Relaxed structures from a DFT study of randomly placed Al atoms on Pt sites in PtAl (P213); 6.2 per 100 lattice sites, or 12% of the Pt sites

They can include metastable forms, forms that only their symmetry keeps from distorting, and reference structures, such as a clean host or a free molecule. Many lattices were held, and may come from another functional. Learned potentials proposed many of the starting structures, and made any amorphous part.

A periodic cell (108 Al and 84 Pt atoms), relaxed in PBEsol with the lattice free:
192
Lattice="-0.0245 -9.7903 -9.787 0.0058 -9.8398 9.8366 -14.6621 -0.0137 -0.0229" pbc="T T T"
Al -1.857 -9.183 -8.152
Al -11.475 -9.057 -8.126
Al -5.665 -11.533 -8.011
Al -6.635 -8.917 -7.994
Pt -7.98 -10.643 -6.681
Pt -3.501 -10.6 -6.675
Pt -12.995 -10.571 -6.61
Al -9.015 -8.155 -6.628
Al -4.192 -8.057 -6.636
Al -13.853 -8.157 -6.46
Pt -1.697 -8.03 -5.889
Pt -11.384 -13.104 -5.759
Al -0.805 -10.429 -5.806
Pt -6.561 -13.016 -5.733
Al -10.516 -10.624 -5.708
Al -10.515 -5.788 -5.679
Pt -11.456 -8.138 -5.645
Pt -6.576 -8.066 -5.639
Pt -1.658 -12.85 -5.513
Al -5.729 -10.521 -5.494
Al -0.735 -5.63 -5.456
Al -12.862 -11.636 -4.306
Al -8.165 -6.604 -4.275
Al -3.361 -11.432 -4.196
Pt -8.995 -9.136 -4.218
Pt -4.165 -8.939 -4.158
Al -3.208 -6.587 -4.16
Pt -14.017 -13.945 -4.074
Pt -9.023 -13.944 -4.102
Pt -4.23 -13.938 -4.109
Al -8.099 -11.551 -4.145
Al -12.928 -6.594 -4.088
Pt -4.119 -4.215 -4.118
Pt -13.919 -9.381 -3.927
Al -1.728 -8.941 -3.412
Al -6.662 -4.116 -3.384
Al -11.397 -9.036 -3.28
Pt -10.58 -16.334 -3.195
Al -6.621 -13.961 -3.191
Al -1.816 -13.993 -3.245
Al -11.511 -13.939 -3.182
Pt -10.613 -11.529 -3.207
Al -0.717 -11.529 -3.211
Al -6.615 -9.024 -3.186
Al -1.659 -4.204 -3.177
Pt -5.676 -11.477 -3.145
Pt -0.747 -6.646 -3.113
Pt -10.392 -6.549 -3.092
Pt -5.893 -6.506 -3.132
Pt -5.693 -16.515 -3.009
Al -11.433 -4.152 -3.033
Al -9.07 -3.005 -1.858
Pt -2.991 -10.377 -1.752
Al -9.087 -8.272 -1.817
Al -3.996 -3.303 -1.751
Al -9.168 -17.878 -1.674
Pt -13.132 -15.555 -1.742
Pt -3.134 -15.549 -1.748
Al -9.004 -13.045 -1.7
Al -4.112 -12.967 -1.7
Al -12.915 -10.6 -1.71
Pt -8.041 -10.598 -1.651
Al -13.826 -8.052 -1.749
Al -4.331 -8.135 -1.724
Al -8.066 -5.677 -1.73
Al -13.828 -3.2 -1.673
Al -13.915 -17.991 -1.558
Pt -8.083 -15.553 -1.605
Al -13.943 -13.161 -1.598
Pt -3.118 -5.897 -1.622
Pt -12.933 -5.698 -1.64
Pt -1.731 -13.011 -0.881
Al -10.583 -15.435 -0.765
Al -5.587 -15.335 -0.757
Pt -6.518 -13.024 -0.793
Al -10.388 -10.664 -0.814
Pt -1.636 -3.239 -0.781
Pt -11.476 -17.959 -0.724
Al -6.63 -17.842 -0.723
Al -0.823 -15.437 -0.705
Al -5.592 -10.511 -0.732
Pt -11.429 -8.4 -0.741
Al -1.773 -8.131 -0.71
Pt -6.836 -8.037 -0.669
Al -5.451 -5.798 -0.687
Al -0.699 -5.571 -0.738
Al -6.547 -3.272 -0.713
Pt -11.372 -3.203 -0.698
Al -0.734 -0.749 -0.737
Pt -1.695 -17.868 -0.626
Pt -11.554 -12.878 -0.626
Al -0.772 -10.72 -0.614
Al -10.597 -5.732 -0.632
Pt -8.75 -4.145 0.376
Pt -14.095 -9.03 0.58
Pt -4.353 -18.923 0.728
Pt -8.893 -18.787 0.736
Al -3.338 -16.397 0.726
Al -7.963 -11.564 0.703
Pt -3.957 -9.016 0.728
Al -12.975 -6.639 0.738
Pt -4.351 -3.938 0.744
Al -3.121 -1.717 0.715
Al -8.151 -1.625 0.655
Al -12.922 -16.455 0.783
Al -8.176 -16.306 0.803
Pt -4.093 -13.878 0.781
Pt -9.084 -13.831 0.779
Al -3.183 -11.46 0.778
Al -9.131 -9.052 0.824
Pt -13.842 -4.129 0.762
Al -12.957 -1.686 0.759
Pt -13.992 -18.75 0.898
Pt -14.051 -14.176 0.883
Al -13.162 -11.639 0.877
Al -8.086 -6.536 0.926
Al -3.228 -6.517 0.853
Pt -5.711 -16.393 1.576
Pt -0.784 -6.593 1.597
Al -11.359 -4.225 1.643
Pt -10.544 -16.463 1.68
Al -11.511 -14.138 1.676
Al -6.566 -13.937 1.672
Al -1.764 -13.841 1.744
Al -10.523 -11.585 1.733
Pt -5.606 -11.479 1.688
Al -11.779 -9.097 1.705
Al -6.437 -9.08 1.731
Pt -10.527 -6.848 1.673
Pt -5.6 -6.667 1.746
Al -1.695 -4.11 1.695
Pt -10.488 -1.685 1.654
Pt -0.741 -1.704 1.671
Al -0.79 -16.515 1.832
Pt -0.812 -11.476 1.819
Al -6.615 -4.342 1.806
Al -1.687 -9.028 1.922
Pt -8.235 -10.52 2.992
Pt -12.981 -5.676 3.136
Al -8.961 -3.28 3.114
Pt -8.094 -15.49 3.214
Pt -3.121 -15.492 3.159
Al -8.918 -13.058 3.207
Al -13.954 -8.121 3.195
Al -13.859 -3.228 3.19
Pt -13.005 -15.477 3.319
Al -14.052 -13.11 3.26
Al -4.131 -13.056 3.263
Pt -12.757 -10.888 3.254
Pt -3.189 -10.638 3.314
Al -4.07 -8.173 3.25
Pt -8.123 -5.737 3.343
Pt -3.155 -5.679 3.257
Al -4.058 -3.304 3.272
Al -9.039 -8.098 3.384
Al -0.726 -5.578 4.033
Al -5.635 -15.49 4.143
Pt -6.561 -13.002 4.115
Al -5.648 -10.605 4.144
Pt -11.559 -8.165 4.108
Al -10.547 -5.716 4.123
Al -11.51 -13.043 4.246
Al -10.478 -10.433 4.228
Pt -6.532 -8.165 4.154
Al -5.653 -5.717 4.197
Pt -1.705 -13.077 4.261
Al -0.713 -10.575 4.252
Pt -1.651 -8.033 4.34
Pt -9.181 -13.915 5.609
Al -8.125 -11.476 5.608
Al -12.864 -6.537 5.579
Pt -13.722 -13.919 5.708
Al -3.233 -11.569 5.727
Al -13.059 -11.413 5.749
Pt -4.101 -9.12 5.689
Pt -9.002 -9.02 5.74
Pt -13.969 -8.87 5.732
Al -8.071 -6.622 5.744
Al -3.345 -6.623 5.65
Pt -10.627 -11.474 6.503
Al -6.532 -9.151 6.5
Pt -0.749 -11.565 6.65
Al -11.513 -9.006 6.604
Al -0.7 -6.694 6.585
Pt -5.698 -11.645 6.694
Al -1.695 -9.212 6.692
Pt -8.044 -10.447 8.114
Al -3.999 -8.207 8.086
Pt -3.196 -10.674 8.163
Pt -12.963 -10.585 8.193
Al -5.649 -10.608 9.002
Al -10.511 -10.569 9.064

A periodic cell (108 Al and 84 Pt atoms), relaxed in PBEsol with the lattice free:
192
Lattice="4.8731 -9.7734 4.8916 14.725 4.926 -0.0279 -0.0153 4.8878 14.6923" pbc="T T T"
Al 11.385 3.379 0.701
Pt 5.855 0.764 0.889
Pt 13.885 3.339 1.449
Pt 8.97 3.203 1.478
Pt 4.32 -1.656 1.8
Al 3.4 0.775 1.797
Al 8.212 0.772 1.788
Al 12.885 0.879 1.755
Pt 1.62 -0.699 3.011
Al 10.568 1.766 3.012
Pt 11.473 4.179 3.137
Al 5.569 -3.353 3.237
Al 10.545 -3.25 3.151
Al 6.513 -0.773 3.177
Pt 11.562 -0.795 3.183
Al 16.44 -0.647 3.243
Al 5.723 1.844 3.212
Al 15.302 1.85 3.167
Pt 13.044 -3.189 4.015
Al 13.951 4.203 4.043
Al 9.004 -5.658 4.105
Pt 3.06 -3.412 4.058
Pt 8.012 -3.086 4.117
Pt 17.93 -2.976 4.079
Al 9.152 -0.835 4.087
Al 9.095 4.157 4.099
Al 4.292 -5.65 4.165
Al 3.921 -0.818 4.193
Al 13.876 -0.743 4.174
Pt 8.338 1.567 4.184
Pt 12.855 1.68 4.178
Pt 3.296 1.751 4.196
Pt 5.692 0.637 5.432
Al 11.457 -1.801 5.547
Al 11.573 3.374 5.508
Pt 10.473 -4.096 5.605
Al 1.657 -1.777 5.62
Pt 15.446 0.618 5.558
Al 10.547 0.8 5.621
Al 6.714 3.12 5.553
Al 5.726 -9.065 5.659
Al 11.373 -6.495 5.721
Al 6.663 -6.418 5.659
Pt 5.672 -4.085 5.719
Pt 15.339 -3.833 5.73
Pt 0.85 0.698 5.66
Al 6.603 -1.713 5.787
Al 16.581 -1.662 5.825
Al 12.916 -4.205 6.51
Al 17.802 -4.064 6.535
Pt 13.902 3.325 6.549
Al 13.131 5.754 6.474
Pt 4.319 -6.731 6.568
Pt 9.002 -6.51 6.602
Al 3.212 -4.206 6.575
Al 8.13 -4.059 6.615
Pt 4.093 -1.74 6.56
Pt 9.106 -1.527 6.586
Al 3.28 0.751 6.579
Al 7.972 0.75 6.617
Al 13.109 0.943 6.615
Pt 9.266 3.042 6.558
Al 14.005 -1.672 6.733
Pt 4.362 3.206 6.688
Pt 11.652 -0.677 7.841
Al 5.67 -3.207 8.142
Al 10.559 -3.17 8.089
Pt 1.756 -0.816 8.062
Pt 16.199 -0.708 8.144
Al 5.61 1.536 8.091
Al 0.807 1.635 8.084
Al 15.448 1.736 8.063
Al 11.592 4.241 8.077
Al 6.47 4.25 8.053
Al 5.715 -8.042 8.243
Pt 6.632 -5.625 8.163
Pt 11.502 -5.594 8.166
Al 15.486 -3.209 8.247
Pt 6.579 -0.797 8.173
Al 10.514 1.632 8.263
Pt 13.009 -3.135 8.896
Al 8.975 4.092 8.934
Al 4.14 -5.648 8.979
Pt 3.199 -3.245 8.96
Pt 8.177 -3.194 9.047
Pt 17.937 -3.116 8.97
Al 9.064 -0.711 9.016
Pt 3.2 1.649 9.036
Pt 7.991 1.783 9.007
Pt 12.922 1.925 9.002
Al 14.167 4.169 9.001
Pt 13.087 6.459 8.965
Al 9.078 -5.604 9.089
Al 4.134 -0.809 9.062
Al 3.963 4.098 9.132
Al 13.851 -0.65 9.233
Pt 10.463 5.63 10.217
Pt 5.711 -4.151 10.531
Al 11.501 -1.696 10.55
Al 16.382 -1.59 10.549
Al 16.45 3.227 10.497
Al 6.639 -6.587 10.608
Al 6.563 -1.695 10.561
Pt 10.583 0.73 10.624
Pt 5.616 0.756 10.586
Pt 15.42 0.852 10.558
Al 1.654 3.219 10.626
Pt 15.557 5.698 10.593
Pt 10.646 -4.158 10.701
Pt 15.495 -4.082 10.729
Al 6.536 3.163 10.657
Al 11.445 3.196 10.671
Al 17.942 0.756 11.282
Al 13.006 5.618 11.321
Al 13.077 -4.185 11.386
Pt 8.986 -1.644 11.403
Pt 18.855 -1.631 11.414
Al 8.103 0.773 11.45
Pt 13.944 3.252 11.387
Al 8.063 5.568 11.398
Al 8.132 -4.155 11.497
Al 3.236 0.774 11.504
Pt 9.019 3.196 11.456
Pt 4.136 -1.794 11.583
Pt 13.896 -1.668 11.65
Al 12.996 0.826 11.554
Pt 4.088 3.28 11.554
Pt 13.911 8.021 11.579
Al 10.386 6.527 12.78
Al 5.767 -3.217 12.92
Al 15.661 -2.899 12.931
Pt 16.454 4.067 12.929
Pt 6.529 -5.689 13.016
Al 10.388 -3.028 12.978
Pt 6.587 -0.731 12.965
Pt 16.522 -0.441 13.042
Al 5.679 1.733 12.996
Al 10.583 1.716 13.029
Al 15.331 1.797 12.977
Pt 6.581 4.301 13.024
Pt 11.564 4.314 13.001
Al 15.567 6.581 13.007
Pt 11.513 -0.805 13.056
Pt 1.594 4.177 13.177
Al 14.014 4.183 13.765
Al 13.849 9.228 13.842
Al 13.035 -3.022 13.852
Al 18.871 -0.896 13.934
Al 9.008 -0.743 13.899
Al 4.17 -0.615 13.881
Al 14.011 -0.51 13.949
Pt 8.126 1.666 13.884
Al 17.937 1.745 13.874
Pt 3.253 1.755 13.931
Al 9.053 4.077 13.892
Al 7.895 6.608 13.945
Al 12.89 6.681 13.875
Pt 8.056 -3.202 13.956
Al 4.108 4.198 14.018
Pt 13 1.844 14.129
Pt 10.605 -4.209 15.206
Pt 5.438 -4.112 15.33
Al 16.386 -1.643 15.349
Al 6.594 3.183 15.306
Al 16.413 3.341 15.328
Pt 10.533 5.77 15.269
Al 6.517 -1.675 15.384
Pt 5.688 0.786 15.437
Al 11.315 3.259 15.429
Al 11.335 -1.708 15.466
Pt 10.502 0.762 15.453
Pt 15.538 0.974 15.49
Al 1.664 2.99 15.472
Pt 15.206 5.552 15.548
Pt 13.837 -1.795 16.16
Pt 4.009 -1.676 16.208
Pt 8.931 -1.705 16.337
Al 3.211 0.781 16.285
Al 7.958 -4.129 16.387
Al 12.898 0.575 16.371
Al 8.077 0.768 16.375
Al 13.908 3.134 16.361
Pt 8.906 3.227 16.378
Al 17.85 0.768 16.474
Al 5.565 -3.17 17.733
Al 10.256 -3.257 17.839
Pt 16.309 -0.949 17.819
Pt 6.569 -0.796 17.832
Pt 11.463 -1.014 17.93
Al 15.484 1.65 17.936
Al 13.952 -0.654 18.745
Pt 7.883 -3.232 18.927

A periodic cell (108 Al and 84 Pt atoms), relaxed in PBEsol with the lattice free:
192
Lattice="-0.043 -9.7687 -9.8065 0.0277 -9.8021 9.8401 -14.6955 -4.9043 -0.0445" pbc="T T T"
Pt -13.926 -13.928 -9.117
Al -3.306 -11.657 -8.929
Pt -5.914 -11.43 -8.238
Al -1.676 -9.066 -8.245
Al -11.561 -13.932 -8.147
Pt -0.823 -11.545 -8.112
Al -6.794 -13.79 -7.943
Al -14.018 -13.149 -6.762
Pt -8.123 -15.491 -6.685
Al -4.266 -8.17 -6.709
Al -9.246 -13.046 -6.586
Al -4.23 -12.923 -6.557
Al -7.964 -10.468 -6.564
Pt -3.13 -10.466 -6.586
Pt -13.042 -15.482 -6.497
Al -10.608 -15.421 -5.69
Al -5.79 -15.233 -5.671
Pt -6.748 -12.679 -5.681
Al -0.767 -10.606 -5.705
Pt -6.637 -8.272 -5.734
Pt -11.79 -12.869 -5.638
Al -10.533 -10.555 -5.62
Al -5.477 -10.513 -5.595
Al -1.784 -8.052 -5.623
Pt -1.759 -12.965 -5.476
Al -8.251 -16.354 -4.263
Pt -13.929 -8.923 -4.252
Al -12.883 -16.524 -4.197
Al -3.137 -16.321 -4.192
Al -13.989 -13.973 -4.206
Pt -9.043 -13.876 -4.184
Pt -9.01 -9.033 -4.228
Pt -4.011 -8.947 -4.156
Pt -13.986 -18.756 -4.093
Pt -4.239 -14.015 -4.102
Al -3.316 -11.475 -4.12
Al -3.281 -6.495 -4.101
Al -8.142 -11.425 -3.967
Al -13.018 -11.348 -4.042
Pt -0.749 -6.792 -3.376
Pt -5.683 -6.652 -3.277
Al -11.477 -18.861 -3.245
Pt -0.777 -16.401 -3.225
Pt -10.586 -16.311 -3.242
Al -5.678 -16.331 -3.194
Al -1.75 -14.091 -3.156
Al -11.409 -13.879 -3.196
Al -6.628 -13.724 -3.246
Pt -10.582 -11.423 -3.188
Al -11.473 -8.98 -3.234
Al -6.594 -9.016 -3.185
Al -1.699 -4.261 -3.223
Al -0.742 -11.61 -3.121
Pt -5.637 -11.393 -3.139
Al -1.779 -9.066 -3.083
Pt -13.185 -15.396 -1.95
Al -9.057 -17.837 -1.941
Pt -7.931 -15.405 -1.877
Pt -13.068 -20.397 -1.754
Al -4.093 -3.378 -1.764
Al -9.031 -12.962 -1.695
Al -4.136 -13.011 -1.66
Al -13.897 -8.163 -1.706
Al -9.007 -8.092 -1.705
Al -4.139 -8.131 -1.661
Pt -3.137 -5.704 -1.684
Pt -8.062 -5.572 -1.666
Pt -8.217 -20.44 -1.551
Al -13.84 -17.961 -1.621
Pt -3.321 -15.495 -1.643
Al -13.941 -12.925 -1.608
Pt -3.162 -10.6 -1.643
Pt -13.002 -10.533 -1.649
Pt -8.06 -10.499 -1.601
Al -4.271 -17.809 -1.529
Pt -1.732 -2.97 -0.995
Pt -1.628 -12.991 -0.87
Al -5.603 -5.753 -0.913
Al -10.675 -20.432 -0.785
Pt -1.753 -18.046 -0.847
Pt -11.324 -17.923 -0.772
Pt -6.836 -17.838 -0.787
Al -10.534 -15.425 -0.832
Pt -11.479 -13.013 -0.792
Pt -6.579 -12.939 -0.77
Al -10.544 -10.535 -0.761
Pt -11.457 -8.092 -0.796
Al -10.573 -5.671 -0.812
Al -5.826 -20.174 -0.689
Al -0.787 -15.48 -0.721
Al -5.648 -15.368 -0.677
Al -5.619 -10.532 -0.657
Al -0.752 -10.511 -0.658
Pt -1.658 -8.089 -0.731
Al -0.746 -5.615 -0.746
Al -6.618 -3.223 -0.672
Pt -6.585 -8.048 -0.572
Al -13.03 -21.3 0.604
Al -9.07 -18.669 0.599
Pt -4.058 -19.002 0.692
Al -12.976 -16.365 0.666
Al -8.044 -16.16 0.72
Pt -9.053 -13.883 0.699
Al -13.001 -6.61 0.735
Al -8.272 -6.6 0.693
Pt -9.026 -4.123 0.745
Al -8.323 -21.3 0.785
Pt -13.927 -18.84 0.832
Al -3.127 -16.425 0.78
Pt -13.9 -13.927 0.759
Pt -4.016 -13.913 0.811
Al -13.006 -11.471 0.777
Al -8.096 -11.493 0.809
Al -3.208 -11.465 0.772
Pt -9.027 -9.071 0.777
Pt -13.96 -9.02 0.764
Pt -4.189 -8.891 0.832
Al -3.098 -6.551 0.768
Pt -4.486 -4.263 0.771
Al -11.542 -18.785 1.641
Al -6.522 -18.73 1.638
Pt -10.455 -16.431 1.616
Pt -5.617 -16.361 1.634
Al -11.469 -13.937 1.635
Al -6.537 -13.947 1.564
Pt -10.588 -11.463 1.651
Pt -0.784 -11.478 1.659
Al -11.495 -9.038 1.659
Al -1.699 -8.997 1.675
Pt -10.606 -6.573 1.674
Al -5.672 -6.644 1.695
Pt -0.749 -6.525 1.724
Al -1.73 -4.137 1.733
Pt -10.689 -21.207 1.792
Al -1.654 -13.928 1.75
Al -6.622 -9.195 1.774
Pt -0.641 -16.357 1.86
Pt -5.636 -11.576 1.864
Al -13.012 -20.368 3.146
Al -13.922 -17.754 3.177
Al -9.001 -17.727 3.249
Pt -12.914 -15.443 3.15
Pt -7.989 -15.279 3.229
Al -13.899 -13.002 3.179
Al -9.184 -13.02 3.16
Al -3.942 -13.018 3.171
Pt -13.003 -10.562 3.23
Pt -3.239 -10.494 3.21
Al -9.004 -8.182 3.151
Al -13.92 -8.141 3.232
Pt -3.365 -5.614 3.16
Pt -3.124 -15.673 3.255
Pt -8.016 -10.771 3.328
Al -4.095 -8.086 3.292
Pt -11.464 -18.018 4.05
Al -0.739 -10.469 3.968
Al -5.581 -15.625 4.114
Al -10.5 -15.45 4.121
Pt -11.509 -13.061 4.142
Al -6.622 -13.012 4.09
Al -10.537 -10.626 4.122
Pt -11.385 -8.194 4.088
Pt -1.647 -8.075 4.084
Pt -6.544 -7.978 4.111
Al -0.747 -5.622 4.147
Al -0.799 -15.316 4.244
Al -5.621 -10.397 4.246
Pt -1.641 -12.884 4.329
Pt -4.312 -13.877 5.503
Al -12.795 -16.403 5.583
Al -8.045 -16.363 5.646
Pt -13.996 -14.138 5.627
Pt -8.883 -13.882 5.621
Al -13.029 -11.54 5.621
Al -3.309 -11.389 5.56
Pt -8.972 -9.099 5.585
Al -8.067 -11.489 5.791
Pt -4.278 -8.797 5.849
Al -11.473 -13.989 6.54
Pt -10.592 -11.531 6.536
Al -1.771 -8.971 6.497
Pt -10.444 -16.376 6.563
Al -6.557 -13.977 6.626
Al -0.693 -11.516 6.554
Al -6.663 -9.151 6.654
Pt -5.525 -11.489 6.829
Pt -13.036 -15.553 8.025
Al -13.953 -13.098 8.028
Al -9.16 -13.056 8.088
Al -3.138 -10.564 8.163
Pt -11.523 -13.116 8.984
Al -0.591 -10.571 9.172

A periodic cell (96 Al and 96 Pt atoms), relaxed in PBEsol with the lattice free:
192
Lattice="-0.0007 -9.7265 -9.7353 -0.0039 -9.7269 9.7357 -14.6203 -0.0034 0.0024" pbc="T T T"
Pt -13.871 -8.982 -8.983
Pt -8.998 -8.981 -8.984
Pt -4.125 -8.979 -8.985
Al -11.426 -8.971 -8.059
Al -6.553 -8.97 -8.059
Al -1.679 -8.969 -8.06
Pt -8.061 -10.477 -6.55
Pt -3.188 -10.476 -6.551
Pt -12.935 -10.478 -6.55
Al -13.863 -8.055 -6.541
Al -8.99 -8.054 -6.541
Al -4.117 -8.053 -6.542
Pt -11.436 -12.91 -5.615
Pt -6.563 -12.909 -5.616
Pt -1.689 -12.908 -5.616
Al -10.506 -10.487 -5.625
Al -5.633 -10.486 -5.626
Al -0.759 -10.484 -5.627
Pt -11.435 -8.047 -5.615
Pt -6.561 -8.046 -5.615
Pt -1.688 -8.045 -5.616
Al -10.504 -5.623 -5.625
Al -5.631 -5.622 -5.626
Al -0.758 -5.621 -5.627
Pt -13.873 -13.845 -4.115
Pt -9 -13.844 -4.116
Pt -4.126 -13.843 -4.117
Al -12.944 -11.404 -4.107
Al -8.07 -11.403 -4.108
Al -3.197 -11.402 -4.109
Pt -13.872 -8.981 -4.116
Pt -8.998 -8.98 -4.116
Pt -4.125 -8.979 -4.117
Al -12.943 -6.541 -4.107
Al -8.069 -6.54 -4.108
Al -3.196 -6.538 -4.109
Pt -13.871 -4.118 -4.116
Pt -8.998 -4.117 -4.116
Pt -4.124 -4.116 -4.117
Al -11.428 -13.835 -3.191
Al -6.555 -13.834 -3.191
Al -1.681 -13.832 -3.192
Pt -10.5 -11.412 -3.182
Pt -5.626 -11.411 -3.183
Pt -0.753 -11.409 -3.183
Al -11.427 -8.971 -3.191
Al -6.554 -8.97 -3.191
Al -1.68 -8.969 -3.192
Pt -10.498 -6.549 -3.182
Pt -5.625 -6.548 -3.183
Pt -0.751 -6.546 -3.183
Al -11.426 -4.108 -3.191
Al -6.552 -4.107 -3.192
Al -1.679 -4.105 -3.192
Pt -12.937 -15.341 -1.681
Pt -8.063 -15.341 -1.682
Pt -3.19 -15.339 -1.683
Al -13.865 -12.918 -1.673
Al -8.992 -12.917 -1.674
Al -4.118 -12.916 -1.674
Pt -12.936 -10.478 -1.682
Pt -8.062 -10.478 -1.682
Pt -3.189 -10.476 -1.683
Al -13.865 -8.055 -1.673
Al -8.991 -8.054 -1.674
Al -4.118 -8.053 -1.674
Pt -12.935 -5.615 -1.682
Pt -8.061 -5.614 -1.683
Pt -3.188 -5.613 -1.683
Al -13.863 -3.192 -1.673
Al -8.99 -3.191 -1.674
Al -4.116 -3.19 -1.674
Al -10.508 -15.35 -0.757
Al -5.634 -15.349 -0.758
Al -0.761 -15.348 -0.759
Al -10.506 -10.487 -0.757
Al -5.633 -10.486 -0.758
Al -0.76 -10.484 -0.759
Al -10.506 -5.623 -0.758
Al -5.632 -5.622 -0.758
Al -0.759 -5.621 -0.759
Al -10.504 -0.76 -0.758
Al -5.631 -0.759 -0.758
Al -0.757 -0.758 -0.759
Pt -11.438 -17.774 -0.747
Pt -6.564 -17.773 -0.748
Pt -1.691 -17.771 -0.749
Pt -11.437 -12.91 -0.747
Pt -6.563 -12.909 -0.748
Pt -1.69 -12.908 -0.748
Pt -11.435 -8.047 -0.747
Pt -6.562 -8.046 -0.748
Pt -1.689 -8.045 -0.749
Pt -11.434 -3.184 -0.747
Pt -6.561 -3.183 -0.748
Pt -1.688 -3.181 -0.748
Al -12.946 -16.268 0.761
Al -8.072 -16.267 0.76
Al -3.199 -16.265 0.759
Pt -13.873 -13.845 0.753
Pt -9 -13.844 0.752
Pt -4.127 -13.843 0.751
Al -12.944 -11.404 0.761
Al -8.071 -11.403 0.76
Al -3.198 -11.402 0.759
Pt -13.873 -8.982 0.752
Pt -8.999 -8.981 0.751
Pt -4.126 -8.979 0.751
Al -12.943 -6.541 0.76
Al -8.07 -6.54 0.76
Al -3.196 -6.539 0.759
Pt -13.871 -4.118 0.753
Pt -8.998 -4.117 0.752
Pt -4.124 -4.116 0.751
Al -12.942 -1.677 0.76
Al -8.069 -1.676 0.76
Al -3.195 -1.675 0.759
Pt -10.501 -16.275 1.686
Pt -5.628 -16.274 1.685
Pt -0.755 -16.273 1.684
Al -11.429 -13.835 1.677
Al -6.555 -13.834 1.676
Al -1.682 -13.832 1.676
Pt -10.5 -11.412 1.686
Pt -5.627 -11.411 1.685
Pt -0.753 -11.41 1.684
Al -11.428 -8.971 1.677
Al -6.554 -8.97 1.676
Al -1.681 -8.969 1.676
Pt -10.499 -6.549 1.686
Pt -5.626 -6.547 1.685
Pt -0.752 -6.546 1.684
Al -11.427 -4.108 1.677
Al -6.553 -4.107 1.676
Al -1.68 -4.105 1.676
Pt -10.498 -1.685 1.686
Pt -5.624 -1.684 1.685
Pt -0.751 -1.683 1.684
Pt -12.938 -15.342 3.186
Pt -8.064 -15.341 3.185
Pt -3.191 -15.34 3.185
Al -13.866 -12.919 3.195
Al -8.993 -12.918 3.194
Al -4.119 -12.916 3.194
Pt -12.936 -10.478 3.186
Pt -8.063 -10.477 3.185
Pt -3.189 -10.476 3.185
Al -13.865 -8.055 3.195
Al -8.991 -8.054 3.194
Al -4.118 -8.053 3.193
Pt -12.935 -5.615 3.186
Pt -8.062 -5.614 3.185
Pt -3.188 -5.613 3.185
Al -13.864 -3.192 3.195
Al -8.991 -3.191 3.194
Al -4.117 -3.19 3.193
Pt -11.437 -12.911 4.12
Pt -6.564 -12.91 4.12
Pt -1.69 -12.908 4.119
Al -10.507 -10.487 4.11
Al -5.634 -10.486 4.11
Al -0.76 -10.484 4.109
Pt -11.436 -8.047 4.121
Pt -6.563 -8.046 4.12
Pt -1.689 -8.045 4.119
Al -10.506 -5.624 4.11
Al -5.633 -5.622 4.11
Al -0.759 -5.621 4.109
Al -12.945 -11.404 5.628
Al -8.072 -11.403 5.628
Al -3.198 -11.402 5.627
Pt -13.873 -8.982 5.62
Pt -9 -8.981 5.619
Pt -4.126 -8.979 5.619
Al -12.944 -6.541 5.628
Al -8.071 -6.54 5.627
Al -3.197 -6.539 5.627
Al -11.429 -8.971 6.545
Al -6.555 -8.97 6.544
Al -1.681 -8.969 6.543
Pt -10.501 -11.412 6.554
Pt -5.627 -11.411 6.553
Pt -0.754 -11.41 6.552
Pt -10.5 -6.549 6.554
Pt -5.626 -6.548 6.553
Pt -0.753 -6.546 6.552
Pt -12.937 -10.479 8.054
Pt -8.064 -10.478 8.053
Pt -3.19 -10.477 8.052
Al -13.866 -8.055 8.063
Al -8.993 -8.054 8.062
Al -4.119 -8.053 8.061
